Relaxed structures: amorphous SiO2/HfO2 with an oxide layer of 75% Po and 25% Sr

Each slab has the added oxide between SiO2 below and HfO2 above. Learned potentials melted, quenched and relaxed it. DFT then relaxed only its middle, for up to 12 steps.

A slab (Hf24O110Po6Si24Sr2), relaxed in r2SCAN:
166
Lattice="10.5 0 0 0 10.5 0 0 0 30" pbc="T T F"
O 3.287 2.171 5.541
O 3.533 9.895 5.485
O 1.272 0.677 5.574
O 3.229 7.18 5.834
O 9.991 2.781 5.928
Si 2.821 0.724 6.088
O 2.45 4.68 6.052
O 5.011 3.895 6.229
O 9.232 0.253 6.277
Si 0.002 1.269 6.335
O 7.404 2.807 6.384
Si 3.462 3.5 6.448
Si 3.416 8.642 6.516
Si 2.376 6.126 6.746
Si 8.826 3.444 6.856
O 0.836 6.633 6.908
O 8.62 5.064 6.955
Si 6.089 3.212 7.232
O 1.993 8.897 7.311
O 4.726 8.61 7.449
O 7.237 9.408 7.403
O 6.768 6.92 7.648
Si 8.752 9.887 7.577
O 3.221 0.674 7.694
O 9.786 8.64 7.749
Si 0.744 7.982 7.838
O 0.48 1.343 7.894
O 3.233 3.182 8.047
O 5.498 1.942 8.054
Si 7.53 5.58 8.07
Si 6.188 8.374 8.066
O 6.457 4.384 8.283
O 3.021 6.167 8.261
O 9.069 2.975 8.398
Si 3.953 1.817 8.596
O 8.807 0.345 8.896
Si 9.789 1.639 8.955
O 1.026 7.42 9.37
O 6.148 8.65 9.627
O 7.984 5.792 9.703
Si 2.529 6.764 9.685
O 3.838 1.361 10.104
O 3.344 8.048 10.248
O 10.428 1.993 10.405
O 4.386 3.796 10.833
O 2.676 5.583 10.763
O 7.957 2.854 11.029
O 5.573 5.9 11.059
Si 7.163 6.091 11.147
Si 6.515 8.922 11.178
Si 4.334 2.286 11.342
Po 9.659 3.728 11.312
O 7.444 10.19 11.42
Si 4.123 5.296 11.637
O 7.438 7.633 11.58
Si 3.667 8.317 11.836
Po 0.386 9.133 11.948
O 5.674 1.679 11.951
O 5.099 9.065 11.969
O 7.883 5.205 12.357
O 3.174 2.123 12.477
O 2.454 9.265 12.457
Po 7.511 1.374 12.637
O 3.762 6.87 12.551
O 4.058 4.546 13.136
O 9.899 10.29 13.082
O 9.872 3.062 13.208
O 0.274 7.562 13.22
Si 3.258 3.241 13.646
O 1.793 3.871 13.894
O 6.986 3.256 13.976
Si 7.301 4.893 13.983
O 6.079 5.795 14.348
O 6.526 0.621 14.393
O 1.018 1.436 14.403
Si 0.536 2.971 14.404
Si 0.442 7.746 14.843
O 3.903 2.532 14.956
O 8.513 5.145 15.011
Sr 3.956 6.362 14.999
Po 2.511 0.25 15.209
O 1.199 9.093 15.296
O 1.159 6.398 15.437
Po 5.979 2.042 15.708
O 9.548 7.642 15.7
O 0.085 3.657 15.782
O 4.045 8.618 15.867
Po 8.601 9.758 16.241
Hf 9.981 5.495 16.265
O 4.866 0.453 16.502
O 6.767 8.748 16.528
Si 5.184 9.344 16.722
O 1.74 0.872 16.85
O 7.551 1.005 16.909
O 9.81 9.594 17.797
Sr 1.544 7.954 17.991
O 0.159 5.709 18.141
O 5.097 9.063 18.314
O 5.746 2.863 18.46
O 2.888 5.977 18.507
O 2.987 2.821 18.641
O 5.609 6.156 18.566
O 8.126 6.216 18.554
O 0.467 2.809 18.653
O 8.226 2.928 18.719
O 2.646 9.86 18.759
Hf 1.747 1.154 18.862
Hf 7.021 1.224 18.957
Hf 1.665 4.442 19.024
Hf 6.75 7.846 19.007
O 7.616 9.743 18.975
Hf 6.841 4.543 19.083
O 0.037 7.992 19.907
O 0.105 0.752 20.031
O 5.357 0.863 20.035
Hf 4.33 2.704 20.129
Hf 4.157 6.241 20.106
Hf 9.539 6.243 20.095
Hf 4.063 9.606 20.124
Hf 9.379 9.62 20.069
Hf 9.612 2.758 20.159
O 5.421 4.457 20.465
O 0.214 4.574 20.464
O 5.435 7.937 20.462
O 2.904 1.082 20.613
O 8.178 1.123 20.609
O 2.912 4.47 20.633
O 8.161 4.551 20.633
O 2.93 7.906 20.584
O 8.117 7.856 20.607
O 4.063 2.728 22.258
O 9.315 2.723 22.274
O 4.064 6.23 22.254
O 9.315 6.225 22.275
O 4.062 9.731 22.257
O 9.313 9.721 22.272
O 1.537 2.728 22.456
O 6.789 2.731 22.463
O 1.534 6.228 22.451
O 6.791 6.233 22.463
O 1.535 9.725 22.453
O 6.787 9.734 22.464
Hf 2.654 0.977 22.739
Hf 2.653 4.48 22.738
Hf 2.653 7.978 22.736
Hf 7.905 0.981 22.758
Hf 7.906 4.481 22.759
Hf 7.905 7.983 22.757
Hf 5.315 2.732 23.846
Hf 5.315 6.232 23.843
Hf 5.314 9.733 23.846
Hf 0.074 2.724 23.853
Hf 0.073 6.226 23.853
Hf 0.073 9.723 23.852
O 4.024 0.984 24.214
O 9.283 0.975 24.227
O 4.022 4.485 24.213
O 9.278 4.473 24.232
O 4.023 7.982 24.21
O 9.278 7.981 24.23
O 1.224 0.974 24.271
O 6.465 0.984 24.281
O 1.221 4.479 24.271
O 6.463 4.483 24.276
O 1.222 7.972 24.271
O 6.463 7.984 24.277

A slab (Hf24O110Po6Si24Sr2), relaxed in r2SCAN:
166
Lattice="10.5 0 0 0 10.5 0 0 0 29" pbc="T T F"
O 6.418 1.572 5.046
O 4.098 6.416 5.048
O 6.151 4.342 5.072
O 1.29 6.825 5.092
O 8.534 3.008 5.219
O 9.166 7.465 5.192
O 7.341 9.453 5.353
O 0.769 2.7 5.618
Si 6.956 3.012 5.616
O 6.619 6.899 5.624
O 4.811 10.078 5.612
O 10.021 4.987 5.681
Si 5.498 5.743 5.68
Si 6.309 0.128 5.806
Si 10.364 6.546 5.822
Si 2.75 7.057 5.787
Si 7.791 7.989 5.906
Si 9.867 3.431 6.027
O 2.774 8.665 6.018
O 2.642 0.963 6.077
Si 3.431 10.082 6.44
Si 2.055 2.389 6.575
O 3.116 3.634 6.595
O 6.863 2.955 7.249
O 5.06 5.32 7.186
O 2.64 6.227 7.18
O 6.517 0.387 7.391
O 10.346 6.828 7.433
Si 3.524 4.917 7.539
O 8.091 8.083 7.514
O 9.66 3.035 7.602
O 3.594 10.123 8.047
O 1.585 2.335 8.133
Si 6.589 1.735 8.276
Si 9.029 7.041 8.353
O 8.13 5.674 8.527
O 4.968 1.894 8.729
Si 0.181 2.7 8.849
O 3.401 4.555 9.084
Si 4.091 0.604 9.23
O 7.416 1.32 9.597
O 9.412 7.82 9.699
O 0.026 1.332 9.764
O 0.16 3.962 9.809
O 0.92 9.305 9.984
O 2.727 0.866 10.086
Si 7.846 5.527 10.195
O 5.15 10.424 10.277
Si 1.172 0.346 10.373
O 6.959 4.2 10.597
O 7.04 6.908 10.633
Si 3.441 4.792 10.679
Si 0.182 8.019 10.693
Si 6.593 0.519 10.778
O 0.931 6.581 10.815
O 3.946 6.335 10.917
O 9.206 5.51 11.032
Si 0.398 4.989 11.101
O 4.514 3.745 11.345
O 2.034 4.46 11.337
O 7.356 9.688 11.309
Si 6.053 3.429 11.726
Si 6.964 8.127 11.712
O 2.946 8.838 11.691
O 6.278 1.765 11.815
Si 3.911 7.576 11.941
O 1.188 0.504 12.01
O 5.407 8.18 12.156
O 10.237 8.472 12.199
O 0.036 4.485 12.687
Po 3.08 0.228 12.761
O 7.744 7.692 13.069
O 6.351 3.854 13.264
O 3.538 6.947 13.411
Po 10.457 2.643 13.572
O 8.512 2.305 13.812
Po 9.759 7.203 13.759
O 2.178 1.479 14.21
Po 6.311 5.979 14.331
O 3.037 9.445 14.377
O 1.251 7.383 14.642
Si 2.803 7.834 14.582
Hf 6.71 2.217 14.748
O 4.735 1.881 14.807
O 8.15 5.598 15.078
O 0.007 3.682 15.243
O 9.292 8.509 15.219
O 7.091 0.347 15.329
O 5.13 5.016 15.631
O 6.198 7.678 15.653
Sr 2.195 5.02 15.862
O 3.471 7.337 15.938
Po 3.177 1.212 16.046
Hf 7.546 9.175 16.124
O 7.081 3.366 16.321
O 0.892 0.307 16.49
Hf 9.069 4.306 16.61
O 2.258 2.783 16.748
O 0.212 5.438 17.134
Po 0.43 9.096 17.294
Hf 4.914 7.575 17.384
Hf 5.468 4.237 17.487
O 4.646 2.357 17.747
O 3.709 5.404 17.785
O 6.398 9.072 17.774
O 8.901 9.413 17.752
O 9.294 2.716 17.889
O 3.651 9.026 17.907
O 8.506 5.52 18.141
O 6.024 6.05 18.23
Sr 1.041 2.038 18.836
O 1.096 9.899 19.039
Hf 10.436 5.731 19.111
O 6.58 3.527 19.224
O 1.51 7.087 19.21
O 6.663 0.839 19.518
O 1.358 4.395 19.519
Hf 7.643 9.518 19.521
Hf 4.998 2.024 19.629
Hf 8.246 2.362 19.566
Hf 2.96 5.563 19.63
Hf 2.81 9.039 19.658
Hf 7.428 6.046 19.758
O 6.732 7.829 19.998
O 3.845 0.408 20.073
O 9.135 0.543 20.088
O 4.116 3.875 20.135
O 9.225 7.153 20.068
O 3.938 7.378 20.112
O 9.203 4.073 20.197
O 2.701 2.202 21.771
O 7.95 2.201 21.774
O 2.701 5.704 21.771
O 7.95 5.702 21.773
O 2.701 9.201 21.771
O 7.951 9.2 21.773
O 5.23 2.201 21.969
O 10.478 2.199 21.974
O 5.23 5.7 21.968
O 10.479 5.698 21.972
O 5.229 9.201 21.968
O 10.479 9.199 21.971
Hf 9.368 0.447 22.258
Hf 4.118 0.452 22.256
Hf 9.366 3.948 22.259
Hf 4.117 3.951 22.254
Hf 9.366 7.448 22.259
Hf 4.117 7.451 22.254
Hf 1.454 2.198 23.358
Hf 6.703 2.199 23.359
Hf 1.454 5.698 23.358
Hf 6.703 5.7 23.359
Hf 1.455 9.197 23.358
Hf 6.702 9.2 23.358
O 2.751 0.45 23.728
O 8 0.449 23.731
O 2.749 3.95 23.727
O 7.999 3.951 23.732
O 2.75 7.451 23.73
O 8 7.451 23.733
O 0.309 0.447 23.784
O 5.558 0.451 23.78
O 0.309 3.948 23.786
O 5.558 3.952 23.782
O 0.31 7.448 23.783
O 5.559 7.451 23.78

A slab (Hf24O110Po6Si24Sr2), relaxed in r2SCAN:
166
Lattice="10.5 0 0 0 10.5 0 0 0 30" pbc="T T F"
O 5.259 4.156 5.549
O 2.559 4.74 5.479
O 4.433 6.752 5.493
O 10.474 4.151 5.816
Si 4.066 5.213 5.927
O 2.59 8.597 5.925
O 5.955 1.586 6.033
O 5.133 9.379 5.989
O 7.864 3.404 6.226
O 10.284 9.016 6.204
Si 4.122 8.143 6.332
Si 6.244 3.152 6.413
Si 1.242 4.993 6.431
O 0.971 6.608 6.462
O 7.634 10.082 6.49
Si 6.064 0.06 6.647
Si 1.165 8.214 6.633
Si 9.262 3.897 6.891
Si 8.955 9.348 7.129
O 3.843 5.244 7.526
O 9.126 5.378 7.533
O 8.441 7.936 7.703
O 4.256 7.725 7.93
O 5.896 3.523 7.959
O 1.379 4.453 7.982
O 5.434 0.229 8.147
O 9.848 2.943 8.105
O 1.408 8.662 8.166
O 6.817 6.023 8.306
O 9.446 10.3 8.343
Si 8.358 6.497 8.383
Si 3.867 6.323 8.72
O 1.475 0.687 8.863
Si 6.134 4.733 9.02
Si 0.534 9.874 8.97
Si 0.545 3.571 9.08
Si 4.749 0.02 9.596
O 4.797 5.434 9.72
O 3.935 1.417 9.765
O 2.688 6.868 9.773
O 1.918 3.027 9.864
O 8.896 6.585 9.906
O 3.603 9.378 9.87
Si 2.336 1.472 10.008
O 0.108 4.663 10.222
O 6.977 4.259 10.288
O 10.138 1.966 10.427
O 0.912 9.109 10.391
Si 2.431 8.412 10.458
O 5.984 10.243 10.575
Si 9.667 5.705 11.03
O 2.099 0.861 11.462
Sr 2.337 5.01 11.742
Si 7.01 4.914 11.81
O 6.665 6.499 11.916
O 8.192 0.253 11.959
O 8.659 4.847 12.01
O 0.149 6.507 12.001
O 2.697 8.105 12.03
Po 9.259 1.985 12.142
Si 6.605 10.378 12.063
O 5.716 1.073 12.722
O 6.117 4.03 12.754
O 6.419 8.978 12.829
Si 1.892 1.084 13.048
Si 6.943 7.488 13.215
O 0.271 1.224 13.333
O 2.586 2.501 13.446
O 8.509 7.575 13.567
Si 2.274 8.604 13.554
O 0.993 4.771 13.715
O 2.507 10.22 13.726
O 0.704 8.346 13.804
Po 5.726 2.395 14.23
Po 10.281 6.565 14.168
O 7.733 2.304 14.378
O 6.059 6.916 14.444
O 3.141 7.642 14.517
Hf 1.914 3.593 15.134
O 3.241 5.06 15.395
O 8.239 5.065 15.39
O 5.54 0.911 15.607
Si 2.982 6.637 15.839
Hf 8.788 3.111 15.936
O 2.484 1.861 16.077
O 0.239 3.625 16.191
Po 6.532 5.965 16.195
O 1.425 6.758 16.305
O 9.487 1.184 16.358
Po 8.774 9.812 16.357
O 10.478 8.861 16.628
O 7.543 7.528 16.843
O 4.13 7.057 16.899
Po 3.957 0.741 16.989
O 7.485 3.202 17.323
O 4.33 2.521 17.833
Hf 0.756 7.745 18.174
O 8.451 9.555 18.314
Sr 0.78 2.303 18.361
O 2.498 8.842 18.453
O 6.034 6.139 18.674
O 5.891 0.788 18.751
O 2.208 6.348 18.804
O 9.438 6.772 18.801
O 5.706 8.668 18.837
O 2.771 0.971 18.897
O 9.116 1.524 19.036
Hf 4.019 7.534 18.972
Hf 7.516 7.744 19.007
Hf 7.265 2.292 19.134
Si 4.012 2.305 19.511
O 0.334 4.208 19.708
O 0.353 9.16 19.71
O 2.849 3.388 19.833
O 5.41 3.229 19.89
O 7.813 4.052 20.062
Hf 2.071 5.12 20.347
Hf 9.398 5.38 20.322
Hf 2.177 10.096 20.259
Hf 9.27 10.468 20.266
Hf 5.996 5.074 20.362
Hf 5.777 10.104 20.366
O 7.622 9.1 20.545
O 4.107 6.133 20.637
O 3.928 9.016 20.554
O 0.609 0.935 20.815
O 4.181 1.204 20.802
O 7.54 6.476 20.787
O 7.431 1.115 20.868
O 0.563 6.435 20.933
O 2.307 5.192 22.47
O 5.809 5.192 22.47
O 9.31 5.192 22.468
O 2.309 10.441 22.471
O 5.807 10.441 22.471
O 9.31 10.441 22.471
O 2.309 2.466 22.663
O 5.809 2.467 22.665
O 9.306 2.467 22.663
O 2.308 7.718 22.661
O 5.808 7.718 22.664
O 9.308 7.718 22.663
Hf 0.557 1.352 22.953
Hf 4.058 1.352 22.954
Hf 7.557 1.352 22.954
Hf 0.557 6.602 22.952
Hf 4.058 6.603 22.952
Hf 7.557 6.603 22.952
Hf 2.309 3.938 24.052
Hf 5.809 3.939 24.053
Hf 9.308 3.939 24.053
Hf 2.308 9.188 24.053
Hf 5.809 9.188 24.055
Hf 9.309 9.188 24.055
O 0.557 5.233 24.426
O 4.057 5.232 24.426
O 7.56 5.232 24.426
O 0.559 10.483 24.428
O 4.058 10.482 24.429
O 7.558 10.481 24.428
O 0.557 2.791 24.476
O 4.058 2.791 24.479
O 7.557 2.79 24.481
O 0.558 8.04 24.477
O 4.057 8.04 24.478
O 7.559 8.04 24.48

A slab (Hf24O110Po6Si24Sr2), relaxed in r2SCAN:
166
Lattice="10.5 0 0 0 10.5 0 0 0 29" pbc="T T F"
O 8.712 0.802 5.031
O 0.924 1.578 5.146
O 3.571 0.845 5.198
O 3.072 6.178 5.187
O 9.361 3.34 5.273
O 2.744 3.464 5.287
O 6.132 10.405 5.429
O 8.337 8.736 5.473
Si 9.87 1.815 5.611
O 0.664 5.128 5.595
Si 2.43 1.911 5.715
O 8.807 6.131 5.683
O 4.128 8.732 5.657
Si 2.249 4.91 5.835
Si 7.721 10.218 5.775
Si 9.651 4.77 6.017
Si 4.583 10.281 5.956
Si 3.612 7.319 6.243
Si 8.448 7.494 6.513
O 4.711 6.505 7.122
O 9.931 1.533 7.215
O 7.008 7.413 7.207
O 2.51 1.845 7.342
O 2.352 7.602 7.253
O 7.852 10.403 7.387
O 2.392 4.998 7.46
O 4.439 0.126 7.559
O 9.295 4.494 7.59
O 9.434 7.773 7.791
O 7.606 2.42 7.883
O 6.715 4.896 7.971
Si 6.062 6.389 7.982
Si 8.604 1.15 8.068
Si 7.96 3.932 8.342
Si 2.115 6.365 8.292
Si 3.667 1.329 8.361
O 4.771 2.489 8.737
O 0.6 6.282 8.747
Si 9.997 7.434 9.357
O 5.737 6.928 9.47
O 9.147 0.895 9.577
O 3.098 6.456 9.571
O 2.933 0.996 9.715
O 8.387 3.808 9.894
Sr 0.941 2.069 10.036
O 8.987 8.76 9.987
Si 4.457 3.127 10.222
O 4.897 4.658 10.171
O 9.124 6.32 10.23
Si 4.517 6.217 10.259
O 0.786 8.009 10.348
Si 9.204 10.148 10.674
Si 8.764 4.977 10.963
O 2.999 3.289 11.113
O 5.456 2.381 11.253
O 0.241 10.333 11.305
Si 1.126 8.911 11.611
O 2.762 9.222 11.684
O 8.17 0.102 11.833
O 7.387 5.204 11.794
O 4.468 6.721 11.788
O 9.914 4.307 11.928
O 5.656 9.809 12.21
Si 2.605 3.095 12.708
O 1.19 2.334 12.758
Si 5.414 2.5 12.845
Po 4.232 8.462 12.845
Si 6.964 10.479 12.908
O 0.684 8.386 13.083
Si 6.959 5.071 13.32
O 6.553 1.512 13.373
O 3.877 2.262 13.394
O 5.689 4.017 13.419
Po 9.664 2.986 13.59
O 2.619 4.482 13.596
O 6.648 6.491 14.025
O 8.152 4.377 14.192
O 7.474 9.778 14.244
O 2.946 9.162 14.647
Po 0.77 10 14.735
Po 1.46 5.743 14.775
O 0.189 4.013 14.905
O 3.462 6.62 14.9
O 9.679 1.043 15.233
Sr 4.394 4.289 15.61
O 9.93 8.851 15.697
Po 7.882 6.509 15.808
Si 3.294 8.034 15.793
Hf 8.212 10.324 16.012
O 6.92 1.374 16.288
O 6.373 5.319 16.397
O 1.986 4.905 16.52
O 7.281 8.339 16.472
O 1.937 7.704 16.609
O 4.602 8.412 16.584
O 1.55 10.307 16.676
O 8.097 6.227 17.924
O 4.927 3.404 18.02
Hf 5.983 8.699 18.045
Po 0.694 1.498 18.063
Hf 6.349 1.595 18.142
O 10.061 3.551 18.098
Hf 0.969 8.765 18.089
O 9.842 10.214 18.053
O 7.369 10.255 18.059
O 7.461 3.313 18.212
O 0.136 6.825 18.24
O 4.869 10.481 18.181
Hf 0.972 4.943 18.378
O 5.318 6.777 18.432
Hf 6.469 5.032 18.495
O 2.075 2.989 18.731
O 1.819 0.166 19.159
O 2.639 8.34 19.215
O 2.639 5.313 19.452
O 7.675 8.351 19.608
Hf 8.824 3.299 19.71
Hf 3.772 3.437 19.662
Hf 9.044 6.8 19.652
Hf 8.677 10.143 19.711
Hf 3.676 10.247 19.728
O 7.643 1.475 19.843
Hf 3.871 6.853 19.764
O 10.219 1.615 20.026
O 4.636 1.615 20.133
O 7.783 5.098 20.071
O 10.242 8.613 20.119
O 5.056 4.996 20.194
O 10.353 5.05 20.176
O 4.98 8.672 20.169
O 3.833 3.32 21.819
O 9.088 3.338 21.819
O 3.838 6.809 21.825
O 9.091 6.838 21.817
O 3.832 10.332 21.828
O 9.085 10.327 21.827
O 1.11 3.331 22.021
O 6.362 3.329 22.007
O 1.117 6.832 22.018
O 6.364 6.825 22.008
O 1.111 10.328 22.033
O 6.357 10.33 22.023
Hf 5.241 1.581 22.309
Hf 10.498 1.581 22.311
Hf 5.242 5.075 22.303
Hf 10.498 5.084 22.304
Hf 5.249 8.575 22.306
Hf 10.498 8.579 22.316
Hf 2.582 3.327 23.408
Hf 7.826 3.333 23.399
Hf 2.581 6.823 23.41
Hf 7.831 6.829 23.399
Hf 2.583 10.327 23.417
Hf 7.829 10.331 23.407
O 1.431 1.582 23.841
O 3.872 1.58 23.785
O 6.679 1.586 23.832
O 9.118 1.587 23.773
O 1.428 5.081 23.837
O 3.871 5.067 23.779
O 6.677 5.08 23.828
O 9.118 5.088 23.77
O 1.433 8.573 23.847
O 3.873 8.571 23.773
O 6.682 8.577 23.831
O 9.121 8.58 23.783

A slab (Hf24O110Po6Si24Sr2), relaxed in r2SCAN:
166
Lattice="10.5 0 0 0 10.5 0 0 0 30" pbc="T T F"
O 4.519 5.859 5.456
O 6.736 7.377 5.595
O 4.384 8.617 5.557
O 4.951 3.143 5.79
O 8.844 5.83 5.933
O 5.227 0.574 5.992
Si 5.155 7.275 5.979
O 8.979 3.137 6.132
O 2.621 10.382 6.245
O 0.638 4.596 6.389
Si 4.517 4.554 6.447
Si 8.043 7.101 6.53
Si 4.161 9.939 6.464
O 8.569 0.456 6.638
Si 9.541 4.578 6.649
O 9.036 8.365 6.592
O 1.422 2.11 6.7
Si 5.426 1.963 6.807
O 3.075 4.313 7.14
Si 8.461 1.982 7.154
Si 1.598 0.597 7.28
Si 1.624 3.633 7.254
O 6.899 2.22 7.373
Si 9.264 9.726 7.428
O 0.322 10.137 7.473
O 5.689 4.797 7.554
O 5.017 7.252 7.605
O 7.51 6.721 8.027
O 4.37 9.854 8.104
O 4.508 1.939 8.161
O 9.303 4.631 8.282
Si 6.006 6.187 8.326
O 9.339 2.092 8.535
O 2.257 0.732 8.759
O 1.1 3.578 8.807
Si 3.866 0.668 8.945
O 8.564 9.489 8.895
Si 10.008 3.449 9.167
O 5.88 6.143 9.927
Si 8.997 9.995 10.398
O 4.093 0.464 10.507
O 10.475 10.466 10.61
O 7.867 0.737 10.671
O 9.584 3.465 10.719
O 8.625 8.774 11.409
O 2.187 5.538 11.505
Si 6.242 6.435 11.511
Po 3.909 4.257 11.599
O 5.316 2.383 11.738
Po 8.069 2.433 11.659
O 5.498 7.798 11.921
Si 4.621 0.953 11.969
O 7.769 6.454 12.005
O 10.304 6.706 11.99
O 5.657 5.085 12.196
Si 8.944 7.528 12.392
Sr 1.276 9.947 12.434
O 5.607 10.324 12.54
Si 1.208 6.184 12.618
O 9.463 1.737 12.835
O 3.239 0.935 12.896
O 1.828 7.614 13.2
Si 5.449 8.844 13.177
O 3.381 3.566 13.336
O 1.024 5.235 13.944
O 3.821 6.013 13.863
O 9.105 8.07 13.912
O 3.988 8.71 13.867
O 8.205 10.399 14.235
Si 9.349 0.998 14.326
Si 3.103 7.412 14.288
O 6.506 8.531 14.304
O 0.3 0.304 14.543
Si 3.323 1.388 14.525
O 4.88 1.727 14.685
O 2.196 2.428 15.059
Po 2.745 4.587 15.075
Si 7.915 8.887 15.085
O 9.15 2.25 15.331
O 2.894 0.066 15.441
O 8.939 5.044 15.534
O 6.129 4.669 15.627
O 2.519 7.087 15.731
Sr 0.007 6.941 15.879
O 8.016 7.426 15.981
Po 5.925 2.744 16.225
Si 9.298 3.633 16.212
Po 1.216 0.503 16.515
O 7.835 9.726 16.529
O 0.689 9.11 16.782
O 4.154 3.437 16.877
O 0.274 3.726 16.897
Hf 7.346 5.809 16.853
O 7.938 3.458 17.139
O 6.477 7.438 18.292
O 8.729 5.443 18.381
Hf 7.825 9.178 18.442
O 2.348 10.329 18.418
O 6.007 4.929 18.53
O 5.947 10.154 18.541
O 9.66 10.444 18.526
O 2.471 4.926 18.578
O 9.492 7.86 18.609
O 2.417 2.416 18.678
O 5.965 2.421 18.703
Po 4.165 8.983 18.694
O 2.295 7.708 18.767
Hf 0.815 3.659 18.894
O 9.467 2.709 19.018
Hf 4.163 3.762 18.97
Hf 0.645 9.003 18.991
Hf 7.668 3.714 19.197
O 0.511 5.229 20.126
Hf 2.348 6.277 20.135
Hf 6.049 6.391 20.101
Hf 9.3 6.476 20.139
Hf 5.979 0.984 20.176
Hf 2.426 1.106 20.221
Hf 9.484 1.087 20.214
O 7.76 10.444 20.169
O 4.217 5.273 20.344
O 4.128 10.404 20.253
O 4.383 7.779 20.427
O 0.751 10.419 20.484
O 4.184 2.449 20.618
O 7.657 5.155 20.613
O 7.667 7.734 20.604
O 7.612 2.365 20.72
O 0.804 2.471 20.668
O 0.608 7.693 20.65
O 2.446 1.307 22.311
O 5.939 1.305 22.312
O 9.433 1.305 22.313
O 2.443 6.564 22.286
O 5.936 6.559 22.291
O 9.434 6.56 22.287
O 2.443 3.834 22.496
O 5.938 3.832 22.507
O 9.439 3.831 22.502
O 2.445 9.091 22.485
O 5.948 9.088 22.488
O 9.443 9.089 22.485
Hf 0.691 2.719 22.794
Hf 4.19 2.716 22.799
Hf 7.688 2.718 22.8
Hf 0.694 7.974 22.765
Hf 4.194 7.971 22.766
Hf 7.693 7.97 22.769
Hf 2.446 0.05 23.889
Hf 5.945 0.05 23.892
Hf 9.443 0.049 23.89
Hf 2.442 5.312 23.875
Hf 5.939 5.312 23.882
Hf 9.44 5.312 23.877
O 0.69 6.604 24.236
O 4.188 6.604 24.244
O 7.688 6.604 24.245
O 0.692 1.345 24.264
O 4.192 1.344 24.273
O 7.688 1.346 24.274
O 0.692 4.164 24.311
O 4.187 4.162 24.319
O 7.691 4.164 24.317
O 0.695 9.402 24.303
O 4.196 9.4 24.303
O 7.697 9.401 24.308
